Relaxed structures: P3121 GeO2(10-10) on Pbca HfO2(011)

2 cells of GeO2(10-10) on 1 of HfO2(011), with [1-210] along [100]; the film is strained by +2.2% and −0.5% in the plane and −0.1% along its normal. The learned potential PET-MAD placed the film on the substrate, for up to three pairs of terminations. DFT then relaxed up to 6 Å on each side of the interface, with the rest of the substrate held and the rest of the film rigid, and the same atoms of each slab alone.

The strained slab of P3121 GeO2(10-10) alone (30 Ge and 60 O atoms), relaxed in r2SCAN+rVV10:
90
Lattice="5.037 0 0 0 11.2489 0 0 0 33.6" pbc="T T F"
O 1.968 5.791 6.867
O 4.693 10.553 7.292
O 2.208 8.696 7.705
Ge 1.436 7.03 7.798
O 0.919 1.917 7.932
O 4.785 7.599 7.859
Ge 3.898 9.053 7.938
Ge 4.994 0.515 8.521
O 3.059 3.892 8.873
Ge 2.213 2.361 9.009
O 3.503 1.198 9.184
O 3.784 9.799 9.546
O 1.463 6.378 9.609
O 1.13 0.267 9.862
Ge 2.299 4.964 10.036
Ge 2.294 10.242 10.32
O 1.341 3.301 10.555
O 1.28 8.872 10.621
O 3.219 5.237 11.509
O 3.122 10.778 11.749
O 3.986 2.339 11.886
O 3.969 7.969 11.929
Ge 0.596 2.854 12.147
Ge 0.58 8.476 12.152
Ge 3.096 1.001 12.608
Ge 3.096 6.625 12.608
O 1.444 1.507 12.853
O 1.444 7.131 12.853
O 0.746 4.248 13.196
O 0.746 9.873 13.196
O 3.73 0.495 14.152
O 3.73 6.12 14.152
Ge 4.746 4.739 14.508
Ge 4.746 10.363 14.508
O 3.733 3.354 14.862
O 3.733 8.979 14.862
O 0.744 5.234 15.82
O 0.744 10.858 15.82
O 1.444 2.351 16.166
O 1.444 7.975 16.166
Ge 3.097 2.856 16.408
Ge 3.097 8.481 16.408
Ge 0.577 1.001 16.869
Ge 0.577 6.625 16.869
O 3.963 1.507 17.114
O 3.963 7.131 17.114
O 3.265 4.248 17.457
O 3.265 9.873 17.457
O 1.211 0.495 18.413
O 1.211 6.12 18.413
Ge 2.227 4.739 18.769
Ge 2.227 10.363 18.769
O 1.215 3.354 19.123
O 1.215 8.979 19.123
O 3.263 5.234 20.081
O 3.263 10.858 20.081
O 3.963 2.351 20.427
O 3.963 7.975 20.427
Ge 0.578 2.856 20.669
Ge 0.578 8.481 20.669
Ge 3.096 1.001 21.13
Ge 3.096 6.625 21.13
O 1.444 1.507 21.375
O 1.444 7.131 21.375
O 0.746 4.248 21.718
O 0.746 9.873 21.718
O 3.73 0.48 22.669
O 3.73 6.104 22.669
Ge 4.676 4.678 23.003
Ge 4.676 10.303 23.003
O 3.619 3.277 23.165
O 3.619 8.902 23.165
O 1.297 2.187 24.513
O 0.454 5.064 24.478
O 1.297 7.811 24.513
O 0.454 10.688 24.478
Ge 2.921 2.804 24.68
Ge 2.921 8.429 24.68
O 3.778 1.572 25.564
O 3.778 7.196 25.564
O 2.84 4.256 25.689
O 2.84 9.88 25.689
Ge 0.392 1.864 26.005
Ge 1.182 4.691 26.026
Ge 0.392 7.489 26.005
Ge 1.182 10.315 26.026
O 1.03 0.539 26.936
O 0.47 3.362 26.917
O 1.03 6.164 26.936
O 0.47 8.987 26.917

The interface (30 Ge, 32 Hf and 124 O atoms), relaxed in r2SCAN+rVV10:
186
Lattice="5.037 0 0 0 11.2489 0 0 0 53.76" pbc="T T F"
O 0.531 0.666 7.106
O 2.388 6.559 7.245
Hf 1.381 4.963 7.809
O 2.559 3.293 7.893
Hf 4.285 10.659 7.897
O 0.095 3.296 8.01
O 0.124 8.842 8.043
O 2.68 9.297 8.185
O 4.642 5.66 8.452
Hf 3.68 7.471 8.494
Hf 1.297 1.777 8.593
O 3.07 0.688 8.818
Hf 3.849 3.843 9.485
O 2.065 5.073 9.644
O 0.369 11.083 9.586
Hf 1.353 9.248 9.789
O 0.064 2.301 10.348
O 2.563 7.576 10.27
O 0.026 7.657 10.254
O 2.558 2.433 10.526
Hf 3.752 0.721 10.838
O 3.097 10.027 10.779
O 4.475 5.002 11.116
Hf 1.214 6.138 11.184
Hf 3.833 8.391 11.871
O 0.644 9.457 11.862
Hf 1.23 2.569 12.186
O 1.879 4.489 12.299
O 2.506 0.842 12.501
O 5.025 0.785 12.61
O 2.506 6.882 12.719
O 5.025 6.825 12.827
O 4.375 3.171 13.046
Hf 3.749 5.109 13.125
O 3.181 9.522 13.425
Hf 1.288 10.563 13.449
Hf 3.749 1.519 14.189
O 1.856 2.561 14.213
Hf 1.288 6.974 14.513
O 0.662 8.912 14.592
O 0.012 5.258 14.811
O 2.531 5.201 14.92
O 0.012 0.049 15.028
O 2.531 11.241 15.137
O 3.181 7.588 15.356
Hf 3.807 9.525 15.435
O 4.375 2.689 15.735
Hf 1.23 3.731 15.759
Hf 3.807 5.936 16.499
O 0.662 6.977 16.523
Hf 1.23 0.142 16.823
O 1.856 2.079 16.902
O 2.506 9.674 17.121
O 5.025 9.617 17.23
O 2.506 4.465 17.338
O 5.025 4.408 17.447
O 4.375 0.755 17.666
Hf 3.749 2.692 17.745
O 3.181 7.105 18.045
Hf 1.288 8.147 18.069
O 1.856 0.144 18.833
Hf 3.749 10.352 18.809
Hf 1.288 4.558 19.133
O 0.662 6.495 19.212
O 0.012 2.841 19.431
O 2.531 2.785 19.54
O 0.012 8.881 19.648
O 2.543 8.818 19.764
O 3.159 5.176 19.996
Hf 3.816 7.097 20.05
O 4.391 0.215 20.397
Hf 1.22 1.29 20.379
Hf 3.818 3.542 21.121
O 0.607 4.622 21.144
Hf 1.245 8.966 21.435
O 1.919 10.893 21.492
O 2.502 7.243 21.735
O 5.002 7.304 21.818
O 5.035 2.013 22.018
O 2.494 2.062 21.988
Hf 3.728 0.366 22.455
O 3.046 4.5 22.74
O 4.612 9.769 22.668
Hf 1.288 5.754 22.757
O 1.872 8.947 23.447
Hf 3.693 7.867 23.459
Hf 1.354 2.18 23.725
O 0.525 4.028 23.823
O 2.384 0.369 24.071
O 4.949 0.811 24.168
O 5.023 6.475 24.151
O 2.542 6.397 24.344
Hf 0.879 10.309 24.546
Hf 3.883 4.895 24.648
O 4.112 9.046 25.069
O 2.751 2.947 25.198
O 4.478 4.413 26.5
O 0.854 9.996 26.535
Ge 3.634 2.907 26.757
Ge 4.557 8.88 26.772
O 4.724 1.549 26.991
O 4.911 7.184 26.99
O 3.197 9.246 27.794
O 2.677 3.275 28.175
O 2.092 0.63 28.263
O 2.112 6.097 28.273
Ge 0.44 1.127 28.53
Ge 0.466 6.605 28.522
Ge 2.997 10.54 28.944
Ge 2.975 4.786 29.037
O 4.609 5.331 29.307
O 4.616 11.079 29.317
O 0.285 2.537 29.548
O 0.37 8.089 29.476
O 2.312 9.97 30.439
O 2.336 4.38 30.61
Ge 1.317 8.592 30.848
Ge 1.327 2.975 30.873
O 2.303 1.56 31.213
O 2.328 7.213 31.214
O 0.271 3.45 32.166
O 0.271 9.075 32.166
O 4.608 0.568 32.512
O 4.608 6.192 32.512
Ge 2.956 1.073 32.754
Ge 2.956 6.697 32.754
Ge 0.438 4.842 33.215
Ge 0.438 10.466 33.215
O 2.09 5.348 33.46
O 2.09 10.972 33.46
O 2.788 2.465 33.803
O 2.788 8.089 33.803
O 4.841 4.336 34.759
O 4.841 9.961 34.759
Ge 3.825 2.955 35.115
Ge 3.825 8.58 35.115
O 4.838 1.571 35.469
O 4.838 7.195 35.469
O 2.79 3.45 36.427
O 2.79 9.075 36.427
O 2.09 0.568 36.773
O 2.09 6.192 36.773
Ge 0.437 1.073 37.015
Ge 0.437 6.697 37.015
Ge 2.957 4.842 37.476
Ge 2.957 10.466 37.476
O 4.608 5.348 37.721
O 4.608 10.972 37.721
O 0.269 2.465 38.064
O 0.269 8.089 38.064
O 2.323 4.336 39.021
O 2.323 9.961 39.021
Ge 1.306 2.955 39.377
Ge 1.306 8.58 39.377
O 2.319 1.571 39.73
O 2.319 7.195 39.73
O 0.271 3.45 40.689
O 0.271 9.075 40.689
O 4.608 0.568 41.034
O 4.608 6.192 41.034
Ge 2.956 1.073 41.277
Ge 2.956 6.697 41.277
Ge 0.438 4.82 41.741
Ge 0.438 10.444 41.741
O 2.075 5.378 42.013
O 2.075 11.002 42.013
O 2.763 2.533 42.25
O 2.763 8.157 42.25
O 4.933 4.187 43.272
O 4.933 9.812 43.272
Ge 3.623 3.089 43.669
Ge 3.623 8.713 43.669
O 4.058 1.477 44.37
O 4.058 7.102 44.37
O 2.664 4.123 44.692
O 2.664 9.748 44.692
O 1.522 0.914 45.249
O 1.522 6.538 45.249
Ge 3.016 0.096 45.281
Ge 3.016 5.721 45.281
Ge 0.124 1.648 46
Ge 0.124 7.273 46
O 0.077 3.241 46.398
O 0.077 8.865 46.398
O 4.115 0.322 46.608
O 4.115 5.947 46.608

The strained slab of P3121 GeO2(10-10) alone (30 Ge and 60 O atoms), relaxed in r2SCAN+rVV10:
90
Lattice="5.037 0 0 0 11.2489 0 0 0 33.6" pbc="T T F"
O 0.016 1.543 6.978
O 0.56 4.349 6.998
O 0.016 7.168 6.978
O 0.561 9.973 6.999
Ge 0.65 0.22 7.914
Ge 4.888 3.017 7.885
Ge 0.649 5.844 7.913
Ge 4.888 8.642 7.885
O 3.231 3.45 8.233
O 3.232 9.075 8.234
O 2.301 0.509 8.357
O 2.3 6.133 8.356
Ge 3.159 4.904 9.241
Ge 3.159 10.528 9.242
O 0.578 2.639 9.434
O 4.785 5.52 9.409
O 0.579 8.263 9.434
O 4.785 11.144 9.41
O 2.46 4.426 10.754
O 2.461 10.05 10.755
Ge 1.399 3.025 10.904
Ge 1.399 8.65 10.904
O 2.341 1.595 11.236
O 2.341 7.22 11.236
O 0.29 3.456 12.188
O 0.29 9.08 12.188
O 4.627 0.573 12.533
O 4.627 6.197 12.533
Ge 2.974 1.078 12.776
Ge 2.974 6.702 12.776
Ge 0.457 4.847 13.237
Ge 0.457 10.472 13.237
O 2.108 5.353 13.482
O 2.108 10.977 13.482
O 2.807 2.47 13.825
O 2.807 8.094 13.825
O 4.86 4.342 14.781
O 4.86 9.966 14.781
Ge 3.844 2.961 15.137
Ge 3.844 8.585 15.137
O 4.856 1.576 15.491
O 4.856 7.201 15.491
O 2.808 3.456 16.449
O 2.808 9.08 16.449
O 2.108 0.573 16.795
O 2.108 6.197 16.795
Ge 0.456 1.078 17.037
Ge 0.456 6.702 17.037
Ge 2.975 4.847 17.498
Ge 2.975 10.472 17.498
O 4.627 5.353 17.743
O 4.627 10.977 17.743
O 0.288 2.47 18.086
O 0.288 8.094 18.086
O 2.342 4.342 19.043
O 2.342 9.966 19.043
Ge 1.325 2.961 19.398
Ge 1.325 8.585 19.398
O 2.338 1.576 19.752
O 2.338 7.201 19.752
O 0.29 3.456 20.71
O 0.29 9.08 20.71
O 4.627 0.573 21.056
O 4.627 6.197 21.056
Ge 2.974 1.078 21.298
Ge 2.974 6.702 21.298
Ge 0.457 4.825 21.763
Ge 0.457 10.45 21.763
O 2.093 5.383 22.035
O 2.093 11.008 22.035
O 2.782 2.538 22.272
O 2.782 8.163 22.272
O 4.951 4.193 23.294
O 4.951 9.817 23.294
Ge 3.642 3.094 23.691
Ge 3.642 8.718 23.691
O 4.076 1.483 24.392
O 4.076 7.107 24.392
O 2.683 4.129 24.714
O 2.683 9.753 24.714
Ge 3.034 0.102 25.302
O 1.54 0.919 25.271
Ge 3.034 5.726 25.302
O 1.54 6.544 25.271
Ge 0.142 1.654 26.022
Ge 0.142 7.278 26.022
O 0.096 3.246 26.419
O 0.096 8.871 26.419
O 4.134 0.328 26.629
O 4.134 5.952 26.629
